Relaxed structures: I41/amd Sn(110) on Cmcm AgCuS(010)

5 cells of Sn(110) on 2 of AgCuS(010), with [1-10] along [100]; the film is strained by +1.9% and −4.7% in the plane and +1.7% along its normal. The learned potential PET-MAD placed the film on the substrate, for up to three pairs of terminations. DFT then relaxed up to 6 Å on each side of the interface, with the rest of the substrate held and the rest of the film rigid, and the same atoms of each slab alone.

The interface (Ag28Cu28S28Sn30), relaxed in r2SCAN+rVV10:
114
Lattice="-7.8679 0 0 -3.9339 -8.1124 0 0 0 48" pbc="T T F"
S -7.855 -2.031 6.711
S -3.921 -2.031 6.711
Cu -5.888 -2.035 7.768
Cu -1.954 -2.035 7.768
Ag -7.854 -3.998 8.131
Ag -3.921 -3.998 8.131
Ag -7.86 -0.069 8.136
Ag -3.926 -0.069 8.136
Cu -9.829 -6.101 8.662
Cu -5.895 -6.101 8.662
S -7.863 -6.085 9.417
S -3.929 -6.085 9.417
S -5.893 -2.028 10.112
S -1.96 -2.028 10.112
Cu -7.86 -2.035 11.192
Cu -3.926 -2.035 11.192
Ag -5.894 -4.031 11.514
Ag -1.96 -4.031 11.514
Ag -5.902 -0.034 11.529
Ag -1.968 -0.034 11.529
Cu -7.869 -6.089 11.74
Cu -3.935 -6.089 11.74
S -9.835 -6.084 12.833
S -5.901 -6.084 12.833
S -7.868 -2.028 13.47
S -3.934 -2.028 13.47
Cu -5.901 -2.028 14.555
Cu -1.967 -2.028 14.555
Ag -7.868 -4.056 14.831
Ag -3.934 -4.056 14.831
Ag -3.934 0 14.831
Ag 0 0 14.831
Cu -9.835 -6.084 15.107
Cu -5.901 -6.084 15.107
S -7.868 -6.084 16.192
S -3.934 -6.084 16.192
S -5.901 -2.028 16.829
S -1.967 -2.028 16.829
Cu -7.868 -2.028 17.914
Cu -3.934 -2.028 17.914
Ag -5.901 -4.056 18.19
Ag -1.967 -4.056 18.19
Ag -5.901 0 18.19
Ag -1.967 0 18.19
Cu -7.868 -6.084 18.466
Cu -3.934 -6.084 18.466
S -9.835 -6.084 19.551
S -5.901 -6.084 19.551
S -7.868 -2.028 20.188
S -3.934 -2.028 20.188
Cu -5.901 -2.028 21.273
Cu -1.967 -2.028 21.273
Ag -7.868 -4.056 21.549
Ag -3.934 -4.056 21.549
Ag -3.934 0 21.549
Ag 0 0 21.549
Cu -9.835 -6.084 21.826
Cu -5.901 -6.084 21.826
S -7.868 -6.084 22.911
S -3.934 -6.084 22.911
S -5.901 -2.028 23.547
S -1.967 -2.028 23.547
Cu -3.943 -1.823 24.614
Ag -5.912 -7.979 24.709
Cu -7.875 -1.959 24.663
Ag -9.832 -7.989 24.77
Ag -2.173 -3.959 25.031
Cu -3.945 -6.076 25.214
Cu -7.889 -5.949 25.186
Ag -5.631 -3.894 25.171
S -5.944 -6.077 26.262
S -9.827 -6.033 26.299
S -3.678 -1.449 26.848
S -7.951 -1.25 26.847
Ag -7.861 -3.731 26.911
Cu -5.818 -1.5 27.196
Ag -3.455 -3.489 28.118
Cu -1.825 -1.209 28.379
Cu -6.034 -6.628 28.512
Cu -9.643 -5.899 28.649
Ag -4.256 -0.07 28.987
S -3.992 -5.639 29.077
S -7.683 -4.85 29.15
Ag -7.187 -0.232 29.201
Sn -1.557 -3.155 30.42
Sn -5.652 -2.136 30.673
Sn -1.911 -0.038 30.764
Sn -5.545 -5.123 31.062
Sn -9.461 -6.917 31.153
Sn -3.39 -4.123 32.816
Sn -7.659 -2.61 32.809
Sn -3.816 -1.071 32.759
Sn -3.793 -7.617 32.877
Sn -7.623 -5.752 33.087
Sn -5.66 -3.528 34.945
Sn -5.678 -6.784 35.037
Sn -1.761 -1.857 34.999
Sn -9.66 -5.152 35.091
Sn -5.681 -0.286 35.052
Sn -7.663 -7.572 37.081
Sn -3.729 -5.949 37.081
Sn -7.663 -4.327 37.081
Sn -3.729 -2.704 37.081
Sn -7.663 -1.082 37.081
Sn -9.629 -6.774 39.221
Sn -5.695 -5.151 39.221
Sn -1.761 -3.529 39.221
Sn -5.695 -1.906 39.221
Sn -1.761 -0.284 39.221
Sn -3.73 -7.58 41.274
Sn -7.664 -5.957 41.274
Sn -3.73 -4.335 41.274
Sn -7.664 -2.712 41.274
Sn -3.73 -1.09 41.274

The strained slab of I41/amd Sn(110) alone (Sn30), relaxed in r2SCAN+rVV10:
30
Lattice="-7.8679 0 0 -3.9339 -8.1124 0 0 0 24" pbc="T T F"
Sn -9.316 -7.169 6.782
Sn -5.381 -5.546 6.783
Sn -9.315 -3.923 6.782
Sn -5.382 -2.3 6.783
Sn -1.448 -0.679 6.783
Sn -3.646 -7.308 8.752
Sn -7.58 -5.686 8.75
Sn -3.646 -4.063 8.751
Sn -7.58 -2.441 8.752
Sn -3.646 -0.818 8.751
Sn -5.665 -7.031 10.98
Sn -9.599 -5.409 10.98
Sn -5.665 -3.787 10.98
Sn -1.731 -2.164 10.98
Sn -5.665 -0.542 10.98
Sn -7.809 -7.358 13.006
Sn -3.875 -5.736 13.006
Sn -7.809 -4.113 13.006
Sn -3.875 -2.491 13.006
Sn -7.809 -0.868 13.006
Sn -9.775 -6.56 15.146
Sn -5.841 -4.938 15.146
Sn -1.907 -3.315 15.146
Sn -5.841 -1.693 15.146
Sn -1.907 -0.07 15.146
Sn -3.876 -7.366 17.2
Sn -7.81 -5.744 17.2
Sn -3.876 -4.121 17.2
Sn -7.81 -2.499 17.2
Sn -3.876 -0.876 17.2
